Relaxed structures: amorphous Al40Ta36Si24 oxide

A learned potential made each cell by melting and quenching, and set its density. DFT then relaxed only the atoms.

A cell of the glass (Al11O53Si7Ta9), relaxed in r2SCAN:
80
Lattice="10.4773 0 0 0 10.4773 0 0 0 10.4773" pbc="T T T"
O 9.07 3.393 0.053
O 3.499 4.602 0.222
O 7.575 6.934 0.291
O 7.155 9.57 0.362
O 9.361 0.493 0.498
O 1.144 3.621 0.747
Al 3.957 6.192 0.672
O 2.609 7.437 0.91
Al 3.219 9.156 1.168
Al 10.078 4.123 1.324
O 10.342 5.929 1.302
Si 8.439 9.976 1.349
O 5.766 1.233 1.468
Ta 0.638 7.576 1.558
O 1.661 9.675 1.837
O 9.13 8.547 1.85
Al 7.817 7.165 2.034
O 4.753 6.471 2.201
O 8.025 0.512 2.677
O 4.158 9.026 2.665
O 0.394 1.388 2.757
O 6.658 8.194 2.83
Si 6.457 1.267 2.901
O 9.356 3.483 2.864
O 7.806 5.717 2.906
Si 1.263 0.126 3.14
Si 5.152 7.752 3.074
Al 9.351 1.773 3.45
O 0.76 7.488 3.402
O 6.986 2.672 3.528
Al 7.9 4.212 3.628
O 2.696 0.549 3.85
O 5.587 0.445 4.008
O 0.321 9.782 4.162
Ta 4.02 9.969 4.627
O 4.761 7.859 4.7
O 9.16 1.703 5.227
Ta 0.534 8.237 5.333
O 2.526 8.773 5.261
O 7.987 4.411 5.478
O 9.412 7.177 5.547
O 1.797 6.513 5.738
Al 3.454 7.254 5.907
Al 8.015 2.714 6.209
Al 8.477 5.934 6.383
O 4.279 10.393 6.45
O 4.363 5.775 6.589
O 10.383 9.731 6.575
Al 10.202 1.083 6.737
O 1.373 1.612 6.661
O 6.455 2.141 6.659
O 1.743 4.143 6.72
O 3.847 2.592 6.868
Si 2.293 2.732 7.301
Ta 0.982 5.708 7.401
O 9.678 5.288 7.47
O 0.798 7.696 7.535
O 3.774 8.014 7.508
O 9.044 2.382 7.618
O 7.12 6.45 7.648
Si 5.233 2.34 7.662
Ta 5.399 5.648 8.073
Ta 4.06 9.676 8.248
O 5.565 3.829 8.406
O 10.249 0.603 8.606
O 8.839 8.639 8.636
O 5.944 9.122 8.568
Ta 0.386 9.246 8.603
O 2.208 9.848 8.674
O 4.902 1.152 8.768
O 2.269 2.872 8.943
O 1.586 5.374 9.149
Ta 7.297 8.061 9.329
O 7.208 1.399 9.603
Ta 8.948 1.825 9.562
O 4.969 6.556 9.651
Si 2.13 4.061 10.062
Al 5.806 0.478 10.343
O 0.365 8.472 10.296
O 4.275 9.807 10.394

A cell of the glass (Al10O52Si6Ta10), relaxed in r2SCAN:
78
Lattice="10.4007 0 0 0 10.4007 0 0 0 10.4007" pbc="T T T"
Ta 2.762 7.318 0.095
O 3.284 1.637 0.458
O 5.509 0.032 0.648
O 2.328 5.611 0.706
Ta 3.495 3.71 0.879
O 1.908 8.732 0.993
O 9.924 5.418 1.436
Al 5.226 6.695 1.407
O 9.726 0.703 1.688
Al 4.364 0.901 1.659
O 6.915 6.863 1.665
O 4.667 5.046 1.894
Ta 8.087 5.419 1.913
O 3.95 7.718 1.943
O 4.684 2.593 2.142
O 1.997 3.705 2.125
Al 1.059 5.305 2.258
O 7.067 4.024 2.571
Ta 2.389 8.507 2.914
O 3.63 10.362 2.92
O 1.648 6.825 3.038
Si 10.328 0.488 3.246
Al 5.371 3.899 3.228
O 0.876 9.55 3.32
O 0.875 1.708 3.582
O 8.682 5.917 3.71
Al 1.754 3.153 3.882
O 0.498 4.511 3.912
O 9.037 0.291 4.107
O 3.526 3.921 4.069
O 6.209 9.974 4.082
Al 4.569 10.079 4.424
O 3.679 8.518 4.621
Si 9.554 5.028 4.736
Al 7.555 0.162 4.94
O 5.883 3.891 5
O 8.623 3.808 5.249
O 2.091 2.844 5.643
O 4.246 6.086 5.611
O 7.146 1.663 5.707
O 4.176 0.676 5.796
Si 7.199 3.239 5.803
Ta 3.65 4.282 5.918
O 10.108 5.836 6.027
Si 3.64 7.556 5.972
O 2.042 7.503 6.198
O 8.066 9.54 6.352
O 0.32 0.382 6.633
Al 1.254 1.848 6.798
O 2.306 5.045 7.011
O 4.474 3.038 7.122
Si 4.229 1.423 7.178
O 4.476 8.151 7.204
Ta 0.925 6.446 7.346
O 7.195 3.561 7.437
Ta 9.482 9.682 7.453
O 10.128 7.988 7.716
O 2.71 1.29 7.87
O 0.343 2.851 7.862
O 6.1 5.972 8.157
O 5.301 0.887 8.285
Al 5.476 7.563 8.49
O 0.29 5.336 8.836
O 2.083 7.342 8.823
Ta 6.444 4.38 8.967
O 6.578 8.796 9.006
Si 0.521 3.798 9.142
O 8.656 10.35 9.077
Ta 6.511 0.185 9.521
Al 2.169 1.579 9.537
O 0.68 0.714 9.641
O 2.034 3.379 9.723
O 4.789 3.922 9.821
O 4.669 7.108 10.062
O 7.522 1.725 10.186
O 9.924 3.142 10.284
O 7.563 4.82 10.326
Ta 9.447 1.337 10.395

A cell of the glass (Al10O52Si6Ta10), relaxed in r2SCAN:
78
Lattice="10.4007 0 0 0 10.4007 0 0 0 10.4007" pbc="T T T"
O 9.76 6.288 0.218
O 6.195 7.732 0.311
O 3.438 8.958 0.502
O 6.408 5.079 0.588
O 7.071 10.335 0.576
Si 4.369 2.322 0.694
O 1.986 0.739 0.8
O 5.973 2.491 0.953
Al 7.363 3.757 0.972
Ta 0.132 5.033 1.457
Ta 2.96 7.434 1.488
Ta 7.218 8.679 1.542
O 9.11 8.734 1.743
O 0.637 3.22 1.794
O 3.5 2.403 2.032
O 8.621 4.458 2.04
O 2.054 5.673 2.077
O 1.374 8.335 2.117
Ta 1.69 1.666 2.491
O 0.189 0.348 2.632
Si 0.032 9.138 2.619
O 4.296 7.297 2.681
O 7.139 7.096 2.89
O 10.12 6.121 3.009
O 6.42 9.709 2.999
Al 2.631 4.822 3.533
Al 8.287 5.716 3.463
Al 5.58 6.364 3.673
O 4.36 4.872 3.777
O 2.381 0.682 3.937
O 1.933 3.259 4.017
O 6.767 4.988 4.099
O 6.117 2.184 4.181
O 10.184 8.558 4.167
Ta 6.722 0.452 4.445
Al 5.572 3.813 4.633
Al 0.245 6.734 4.743
O 8.521 0.383 4.845
O 1.664 5.542 4.855
O 9.047 5.98 5.161
O 5.234 7.265 5.213
Al 9.66 9.603 5.566
Al 2.219 0.52 5.655
O 5.773 10.06 5.807
Ta 1.549 3.788 5.974
O 0.921 7.525 6.23
O 3.247 9.57 6.173
O 5.081 3.764 6.296
O 10.172 3.808 6.34
O 0.772 10.112 6.347
O 2.157 2.093 6.384
Ta 4.84 8.442 6.529
Al 8.927 5.082 6.701
O 8.631 8.812 6.692
O 7.403 4.5 7.231
O 2.402 4.644 7.485
Ta 1.784 8.591 7.462
Si 5.936 4.024 7.637
O 3.452 7.599 7.623
O 6.252 8.355 7.826
O 9.561 6 8.001
Si 7.775 8.979 8.023
O 7.607 0.169 8.409
O 6.044 2.623 8.519
O 5.142 5.208 8.561
O 2.421 10.062 8.741
O 0.774 7.869 8.951
Si 9.758 7.046 9.162
O 8.537 8.16 9.22
Ta 2.987 4.876 9.252
Ta 6.947 1.397 9.718
O 3.715 3.361 10.011
Al 5.594 6.206 10.051
O 4.38 0.899 10.247
O 1.414 4.886 10.156
Si 2.99 10.362 10.198
O 8.223 2.585 10.28
O 3.756 6.343 10.369

A cell of the glass (Al11O53Si7Ta9), relaxed in r2SCAN:
80
Lattice="10.4773 0 0 0 10.4773 0 0 0 10.4773" pbc="T T T"
Ta 6.774 7.357 0.115
O 5.296 1.24 0.195
O 0.103 6.226 0.315
O 2.735 8.518 0.602
Si 9.367 5.266 0.84
O 7.924 5.985 0.791
O 0.23 2.093 1.145
O 2.654 5.641 1.171
Si 4.991 1.176 1.739
O 6.272 7.923 1.855
O 3.886 0.008 2.142
O 9.83 4.871 2.338
O 4.548 2.534 2.418
Ta 2.629 9.106 2.418
O 6.421 0.657 2.463
Si 3.086 5.847 2.693
O 3.705 7.393 2.742
O 0.923 8.186 2.717
O 8.976 9.388 2.734
Al 0.172 1.774 2.827
O 0.993 0.131 2.918
O 4.51 5.224 3.221
Si 0.006 9.331 3.388
Ta 5.745 7.239 3.529
Si 0.32 4.718 3.64
O 1.775 5.5 3.595
Ta 7.613 10.377 3.61
O 9.097 1.356 3.741
Al 5.139 3.566 3.654
O 7.133 6.141 3.721
O 0.632 3.147 3.81
O 6.826 3.535 3.924
O 6.508 8.936 4.197
O 3.009 8.975 4.358
Al 7.854 4.702 4.627
O 9.749 5.332 4.757
O 10.32 9.341 4.973
O 4.359 3.15 5.2
O 4.95 7.132 5.4
O 7.505 0.558 5.496
Al 8.866 1.846 5.476
O 8.624 3.491 5.947
Ta 3.328 8.344 6.07
O 7.596 5.703 6.159
O 10.374 1.362 6.317
O 2.061 7.014 6.389
O 4.65 9.927 6.384
Al 0.375 10.104 6.443
Al 9.404 5.084 6.562
Al 6.451 9.995 6.619
O 7.184 8.329 6.742
O 2.107 9.784 6.8
Ta 4.161 3.25 7.006
Ta 6.047 6.393 7.019
O 2.462 1.98 7.086
O 0.475 4.393 7.164
O 5.5 4.653 7.333
Al 3.419 0.464 7.418
Al 0.795 2.581 7.357
O 2.966 4.536 7.484
Al 1.715 5.712 7.546
O 9.574 6.579 7.609
O 9.846 9.4 7.672
O 4.356 7.521 7.757
O 4.767 1.67 7.93
Ta 8.605 8.124 8.062
O 6.819 -0.001 8.214
O 6.931 6.674 8.648
O 0.196 2.131 8.916
O 3.75 9.997 8.912
Al 5.458 0.293 9.246
O 2.118 6.464 9.16
Ta 3.937 8.111 9.617
O 8.286 8.361 9.916
O 5.608 8.985 10.03
O 1.403 4.04 10.131
Si 0.154 2.957 10.277
O 4.948 6.666 10.32
O 9.304 3.936 10.395
Si 1.575 5.616 10.451

A cell of the glass (Al11O51Si6Ta9), relaxed in r2SCAN:
77
Lattice="10.3298 0 0 0 10.3298 0 0 0 10.3298" pbc="T T T"
O 1.707 5.233 0.004
O 7.62 4.477 0.183
O 8.434 9.568 0.281
Si 9.54 0.507 0.424
O 8.269 1.59 0.415
O 3.445 7.606 0.519
Al 8.977 7.902 0.486
O 0.422 7.799 0.574
O 4.004 4.017 0.685
O 0.004 3.292 0.896
Ta 1.925 3.474 0.871
Ta 5.665 4.705 1.036
O 5.72 0.439 1.176
O 0.113 0.345 1.732
Ta 8.494 3.248 1.667
O 8.254 7.187 1.862
O 6.51 3.346 1.995
O 5.354 5.912 2.423
O 3.002 0.842 2.604
O 2.059 3.485 2.7
O 8.944 4.772 2.718
Ta 4.792 0.391 2.771
Al 1.354 0.287 2.951
O 8.714 2.123 3.136
Ta 9.087 6.541 3.393
O 0.611 6.613 3.47
O 1.664 9.017 3.497
O 5.043 9.109 3.61
O 3.163 6.735 3.662
O 5.636 1.575 3.865
Si 4.53 5.868 3.873
Si 1.827 7.545 4.058
O 8.837 8.399 4.12
O 0.886 1.524 4.234
O 4.217 4.317 4.177
Al 2.131 2.924 4.34
Al 9.5 1.76 4.637
Al 5.119 2.924 4.854
O 5.417 6.664 4.972
O 8.409 5.925 5.081
O 6.538 3.914 5.176
Al 5.354 8.378 5.157
O 3.501 2.154 5.343
O 8.672 0.386 5.524
Si 8.501 9.024 5.524
O 1.695 7.635 5.69
O 9.162 3.049 5.792
O 1.872 3.884 5.818
O 6.832 9.2 5.804
Ta 7.989 4.419 6.127
O 4.133 8.856 6.321
Al 7.103 0.549 6.508
O 5.966 1.87 6.542
Si 2.819 2.909 6.703
O 9.175 8.328 6.773
Ta 2.63 8.292 7.219
O 4.167 3.44 7.517
O 1.943 1.963 7.601
O 8.706 5.493 7.662
Si 5.644 2.824 7.871
O 6.752 4.067 7.865
Al 9.524 7.079 7.902
O 7.535 0.3 8.14
O 0.946 7.208 8.264
O 2.254 9.706 8.342
O 3.516 7.147 8.451
Al 1.646 0.953 8.944
Al 7.516 5.5 9.096
O 5.744 1.907 9.203
O 0.033 0.588 9.404
O 8.5 7.074 9.373
O 5.751 9.013 9.508
Al 4.809 7.543 9.701
Ta 6.725 0.275 9.825
O 5.86 6.095 9.788
Ta 1.853 7.031 10.02
O 2.278 1.902 10.309

A cell of the glass (Al10O52Si6Ta10), relaxed in r2SCAN:
78
Lattice="10.4007 0 0 0 10.4007 0 0 0 10.4007" pbc="T T T"
Ta 0.819 3.38 0.112
O 9.31 8.261 0.076
O 7.447 9.725 0.132
O 6.279 2.164 0.214
O 2.884 8.385 0.361
Ta 1.06 8.223 0.6
Ta 6.155 0.433 1.022
O 1.381 1.993 1.34
O 0.091 4.459 1.507
Al 8.784 9.405 1.476
O 0.26 9.797 1.614
O 0.753 6.924 1.931
O 7.899 0.409 2.28
O 5.421 9.583 2.466
Ta 1.736 0.613 2.579
Si 0.495 5.468 2.731
O 3.934 6.792 2.794
O 8.271 8.22 2.755
O 2.632 9.316 2.764
O 3.385 1.497 3.022
O 4.273 4.005 2.953
O 5.933 1.852 3.081
O 1.961 5.136 3.398
Si 4.526 2.519 3.546
Si 3.56 5.365 3.516
Ta 4.259 8.556 3.486
Al 7.426 1.178 3.818
O 9.776 5.334 3.847
O 0.892 0.931 4.139
Ta 7.886 8.403 4.538
O 5.924 7.559 4.625
O 8.539 2.153 4.658
O 6.817 5.022 4.794
O 4.175 5.593 5.007
O 9.331 9.505 4.967
O 6.834 10.223 5.043
Al 8.546 5.21 5.079
O 3.812 9.212 5.149
O 4.414 2.589 5.206
Si 5.719 6.04 5.403
Al 0.172 0.137 5.505
O 8.46 6.955 5.488
Al 8.757 2.36 6.36
O 1.418 9.563 6.384
O 8.922 4.189 6.573
Si 6.598 0.168 6.688
Al 3.373 9.873 6.724
O 10.21 1.286 6.802
O 4.967 0.443 6.909
O 7.394 1.496 7.041
Ta 4.013 2.433 7.038
O 5.775 6.098 7.001
O 1.45 6.514 7.019
O 2.832 3.885 7.336
O 2.628 1.129 7.447
O 7.123 9.29 7.559
Ta 1.005 8.241 7.796
O 9.55 8.35 7.815
O 3.264 8.766 8.06
Al 0.917 0.882 8.196
O 5.332 2.84 8.249
Al 8.876 4.771 8.308
Ta 2.093 5.342 8.41
Al 5.441 6.12 8.711
O 8.092 6.363 8.694
O 3.652 6.199 8.829
O 0.159 4.66 8.93
O 7.933 3.488 9.013
Ta 7.948 8.194 8.999
O 0.992 9.727 9.119
O 0.347 2.026 9.328
O 1.128 7.073 9.425
O 5.827 7.746 9.376
Si 6.395 3.349 9.468
Al 4.215 8.655 9.569
O 5.823 4.803 9.783
O 2.406 4.138 10.047
O 4.85 10.184 10.292
